Relaxed structures: Fm-3m Na2O(111) on P63/mmc Na3P(10-10)

7 cells of Na2O(111) on 2 of Na3P(10-10), with [12-3] along [1-210]; the film is strained by −1.3% and −4.1% in the plane and +2.2% along its normal. The learned potential PET-MAD placed the film on the substrate, for up to three pairs of terminations. DFT then relaxed up to 6 Å on each side of the interface, with the rest of the substrate held and the rest of the film rigid, and the same atoms of each slab alone.

The interface (156 Na, 42 O and 24 P atoms), relaxed in r2SCAN+rVV10:
222
Lattice="-9.7981 0 0 -4.8991 -8.7345 0 0 0 60.48" pbc="T T F"
Na -9.796 -2.181 7.928
Na -4.897 -2.181 7.928
Na -12.247 -8.092 9.303
Na -7.348 -8.092 9.303
Na -12.249 -5.021 9.303
Na -7.35 -5.021 9.303
P -7.348 -2.189 9.381
P -2.448 -2.189 9.381
P -9.799 -6.554 10.574
P -4.899 -6.554 10.574
Na -9.804 -3.663 10.744
Na -4.905 -3.663 10.744
Na -9.798 -0.711 10.751
Na -4.899 -0.711 10.751
Na -12.247 -6.56 12.077
Na -7.348 -6.56 12.077
Na -7.351 -2.198 12.176
Na -2.451 -2.198 12.176
Na -9.798 -8.022 13.544
Na -4.899 -8.022 13.544
Na -9.798 -5.08 13.544
Na -4.899 -5.08 13.544
P -9.798 -2.184 13.544
P -4.899 -2.184 13.544
P -12.248 -6.551 14.958
P -7.349 -6.551 14.958
Na -7.349 -3.655 14.958
Na -2.45 -3.655 14.958
Na -7.349 -0.713 14.958
Na -2.45 -0.713 14.958
Na -9.798 -6.551 16.372
Na -4.899 -6.551 16.372
Na -9.798 -2.184 16.372
Na -4.899 -2.184 16.372
Na -12.248 -8.022 17.787
Na -7.349 -8.022 17.787
Na -12.248 -5.08 17.787
Na -7.349 -5.08 17.787
P -7.349 -2.184 17.787
P -2.45 -2.184 17.787
P -9.798 -6.551 19.201
P -4.899 -6.551 19.201
Na -9.798 -3.655 19.201
Na -4.899 -3.655 19.201
Na -9.798 -0.713 19.201
Na -4.899 -0.713 19.201
Na -12.248 -6.551 20.615
Na -7.349 -6.551 20.615
Na -7.349 -2.184 20.615
Na -2.45 -2.184 20.615
Na -9.798 -8.022 22.029
Na -4.899 -8.022 22.029
Na -9.798 -5.08 22.029
Na -4.899 -5.08 22.029
P -9.798 -2.184 22.029
P -4.899 -2.184 22.029
P -12.248 -6.551 23.444
P -7.349 -6.551 23.444
Na -7.349 -3.655 23.444
Na -2.45 -3.655 23.444
Na -7.349 -0.713 23.444
Na -2.45 -0.713 23.444
Na -9.798 -6.551 24.858
Na -4.899 -6.551 24.858
Na -9.798 -2.184 24.858
Na -4.899 -2.184 24.858
Na -12.248 -8.022 26.272
Na -7.349 -8.022 26.272
Na -12.248 -5.08 26.272
Na -7.349 -5.08 26.272
P -7.349 -2.184 26.272
P -2.45 -2.184 26.272
P -9.813 -6.569 27.637
P -4.891 -6.536 27.629
Na -4.883 -3.668 27.612
Na -4.912 -0.703 27.623
Na -9.812 -3.664 27.688
Na -9.793 -0.688 27.742
Na -7.343 -6.601 28.985
Na -12.262 -6.615 29.053
Na -7.323 -2.224 29.148
Na -2.48 -2.187 29.171
Na -9.844 -5.157 30.444
Na -4.936 -5.08 30.363
Na -9.746 -8.083 30.451
Na -4.886 -8.018 30.641
P -9.8 -2.21 30.653
P -4.907 -2.23 30.767
P -7.364 -6.594 31.699
P -12.239 -6.585 31.822
Na -7.549 -3.762 31.849
Na -7.299 -0.664 31.849
Na -2.42 -3.8 31.881
Na -2.364 -0.689 31.938
Na -5.12 -6.007 33.229
Na -9.654 -6.777 33.252
Na -7.023 -7.41 34.651
Na -12.798 -6.196 34.701
Na -9.066 -1.088 34.72
Na -9.757 -4.609 34.801
Na -6.171 -3.486 34.783
Na -2.767 -2.353 34.9
Na -5.627 -0.044 34.874
O -9.116 -6.921 35.504
O -5.466 -5.69 35.451
O -8.291 -3.147 35.637
O -1.363 -0.663 35.628
O -11.776 -4.387 35.721
O -12.51 -8.23 35.752
O -4.823 -1.958 35.761
Na -7.603 -5.28 36.311
Na -4.823 -7.72 36.364
Na -4.115 -4.089 36.429
Na -11.1 -6.508 36.525
Na -10.411 -2.684 36.502
Na -3.458 -0.238 36.464
Na -6.969 -1.538 36.552
Na -8.997 -6.918 38.041
Na -5.505 -5.697 38.02
Na -8.301 -3.223 38.05
Na -1.306 -0.654 38.041
Na -12.525 -8.185 38.075
Na -11.799 -4.418 38.066
Na -4.798 -1.966 38.07
O -7.606 -5.279 38.826
O -4.823 -7.745 38.871
O -11.098 -6.51 38.888
O -4.114 -4.039 38.878
O -10.404 -2.755 38.882
O -6.917 -1.54 38.913
O -3.413 -0.257 38.869
Na -10.418 -8.593 39.694
Na -6.919 -7.334 39.699
Na -3.418 -6.093 39.696
Na -9.713 -4.844 39.697
Na -6.217 -3.613 39.695
Na -2.717 -2.342 39.69
Na -9.022 -1.102 39.699
Na -4.794 -7.772 41.29
Na -11.093 -6.524 41.29
Na -7.594 -5.276 41.29
Na -4.095 -4.028 41.29
Na -10.393 -2.78 41.29
Na -6.894 -1.533 41.29
Na -3.395 -0.285 41.29
O -10.401 -8.598 42.111
O -6.902 -7.35 42.111
O -13.201 -6.102 42.111
O -9.701 -4.855 42.111
O -6.202 -3.607 42.111
O -2.703 -2.359 42.111
O -9.001 -1.111 42.111
Na -12.508 -8.177 42.926
Na -9.009 -6.929 42.926
Na -5.51 -5.681 42.926
Na -11.808 -4.434 42.926
Na -8.309 -3.186 42.926
Na -4.81 -1.938 42.926
Na -1.31 -0.69 42.926
Na -10.393 -8.604 44.512
Na -6.894 -7.356 44.512
Na -13.193 -6.108 44.512
Na -9.694 -4.86 44.512
Na -6.194 -3.612 44.512
Na -2.695 -2.365 44.512
Na -8.994 -1.117 44.512
O -12.501 -8.182 45.333
O -9.001 -6.934 45.333
O -5.502 -5.686 45.333
O -11.801 -4.439 45.333
O -8.302 -3.191 45.333
O -4.802 -1.943 45.333
O -1.303 -0.695 45.333
Na -4.81 -7.761 46.148
Na -11.109 -6.513 46.148
Na -7.609 -5.266 46.148
Na -4.11 -4.018 46.148
Na -10.409 -2.77 46.148
Na -6.909 -1.522 46.148
Na -3.41 -0.274 46.148
Na -12.493 -8.188 47.734
Na -8.994 -6.94 47.734
Na -5.494 -5.692 47.734
Na -11.793 -4.444 47.734
Na -8.294 -3.196 47.734
Na -4.794 -1.949 47.734
Na -1.295 -0.701 47.734
O -4.796 -7.769 48.545
O -11.095 -6.521 48.545
O -7.596 -5.274 48.545
O -4.096 -4.026 48.545
O -10.395 -2.778 48.545
O -6.896 -1.53 48.545
O -3.396 -0.282 48.545
Na -10.405 -8.598 49.355
Na -6.905 -7.35 49.355
Na -13.204 -6.102 49.355
Na -9.705 -4.854 49.355
Na -6.205 -3.607 49.355
Na -2.706 -2.359 49.355
Na -9.005 -1.111 49.355
Na -4.776 -7.778 50.935
Na -11.075 -6.53 50.935
Na -7.576 -5.282 50.935
Na -4.076 -4.034 50.935
Na -10.375 -2.787 50.935
Na -6.876 -1.539 50.935
Na -3.377 -0.291 50.935
O -10.384 -8.604 51.762
O -6.885 -7.356 51.762
O -13.184 -6.108 51.762
O -9.684 -4.861 51.762
O -6.185 -3.613 51.762
O -2.686 -2.365 51.762
O -8.984 -1.117 51.762
Na -12.485 -8.192 52.619
Na -8.986 -6.944 52.619
Na -5.486 -5.697 52.619
Na -11.785 -4.449 52.619
Na -8.286 -3.201 52.619
Na -4.786 -1.953 52.619
Na -1.287 -0.706 52.619

The strained slab of Fm-3m Na2O(111) alone (84 Na and 42 O atoms), relaxed in r2SCAN+rVV10:
126
Lattice="-9.7981 0 0 -4.8991 -8.7345 0 0 0 32" pbc="T T F"
Na -10.421 -8.584 7.088
Na -6.922 -7.336 7.088
Na -3.422 -6.089 7.088
Na -9.722 -4.841 7.088
Na -6.222 -3.593 7.088
Na -2.723 -2.345 7.088
Na -9.021 -1.097 7.088
O -12.521 -8.169 7.938
O -9.022 -6.921 7.938
O -5.523 -5.674 7.938
O -11.822 -4.426 7.938
O -8.322 -3.179 7.938
O -4.823 -1.93 7.938
O -1.323 -0.682 7.938
Na -4.83 -7.749 8.753
Na -11.129 -6.502 8.753
Na -7.63 -5.253 8.752
Na -4.13 -4.006 8.753
Na -10.429 -2.758 8.753
Na -6.93 -1.51 8.753
Na -3.431 -0.262 8.753
Na -12.506 -8.179 10.342
Na -9.006 -6.931 10.342
Na -5.507 -5.684 10.342
Na -11.806 -4.436 10.342
Na -8.306 -3.189 10.342
Na -4.807 -1.94 10.342
Na -1.308 -0.693 10.342
O -4.814 -7.76 11.165
O -11.113 -6.512 11.165
O -7.613 -5.264 11.165
O -4.114 -4.016 11.164
O -10.413 -2.769 11.164
O -6.914 -1.521 11.164
O -3.414 -0.273 11.165
Na -10.419 -8.588 11.984
Na -6.92 -7.34 11.984
Na -3.42 -6.092 11.984
Na -9.719 -4.845 11.985
Na -6.22 -3.597 11.984
Na -2.72 -2.349 11.984
Na -9.019 -1.101 11.984
Na -4.796 -7.771 13.567
Na -11.095 -6.523 13.567
Na -7.596 -5.275 13.567
Na -4.096 -4.027 13.567
Na -10.395 -2.78 13.567
Na -6.896 -1.532 13.567
Na -3.396 -0.284 13.567
O -10.403 -8.597 14.387
O -6.903 -7.349 14.387
O -13.202 -6.102 14.387
O -9.703 -4.854 14.387
O -6.204 -3.606 14.387
O -2.704 -2.358 14.387
O -9.003 -1.11 14.387
Na -12.51 -8.176 15.203
Na -9.011 -6.928 15.203
Na -5.511 -5.681 15.203
Na -11.81 -4.433 15.203
Na -8.311 -3.185 15.203
Na -4.811 -1.937 15.203
Na -1.312 -0.69 15.203
Na -10.395 -8.603 16.789
Na -6.896 -7.355 16.789
Na -13.194 -6.107 16.789
Na -9.695 -4.859 16.789
Na -6.196 -3.611 16.789
Na -2.696 -2.364 16.789
Na -8.995 -1.116 16.789
O -12.502 -8.181 17.609
O -9.003 -6.933 17.609
O -5.504 -5.686 17.609
O -11.802 -4.438 17.609
O -8.303 -3.19 17.609
O -4.804 -1.942 17.609
O -1.304 -0.695 17.609
Na -4.811 -7.76 18.425
Na -11.11 -6.513 18.425
Na -7.611 -5.265 18.425
Na -4.112 -4.017 18.425
Na -10.41 -2.769 18.425
Na -6.911 -1.521 18.425
Na -3.412 -0.274 18.425
Na -12.495 -8.187 20.011
Na -8.995 -6.939 20.011
Na -5.496 -5.691 20.011
Na -11.795 -4.443 20.011
Na -8.295 -3.196 20.011
Na -4.796 -1.948 20.011
Na -1.297 -0.7 20.011
O -4.798 -7.768 20.822
O -11.096 -6.521 20.822
O -7.597 -5.273 20.822
O -4.098 -4.025 20.822
O -10.397 -2.777 20.822
O -6.897 -1.529 20.822
O -3.398 -0.281 20.822
Na -10.406 -8.597 21.632
Na -6.907 -7.349 21.632
Na -13.206 -6.101 21.632
Na -9.706 -4.854 21.632
Na -6.207 -3.606 21.632
Na -2.708 -2.358 21.632
Na -9.006 -1.11 21.632
Na -4.778 -7.777 23.212
Na -11.077 -6.529 23.212
Na -7.577 -5.281 23.212
Na -4.078 -4.034 23.212
Na -10.377 -2.786 23.212
Na -6.878 -1.538 23.212
Na -3.378 -0.29 23.212
O -10.386 -8.603 24.039
O -6.886 -7.355 24.039
O -13.185 -6.108 24.039
O -9.686 -4.86 24.039
O -6.186 -3.612 24.039
O -2.687 -2.364 24.039
O -8.986 -1.116 24.039
Na -12.487 -8.191 24.895
Na -8.987 -6.944 24.895
Na -5.488 -5.696 24.895
Na -11.787 -4.448 24.895
Na -8.287 -3.2 24.895
Na -4.788 -1.953 24.895
Na -1.289 -0.705 24.895
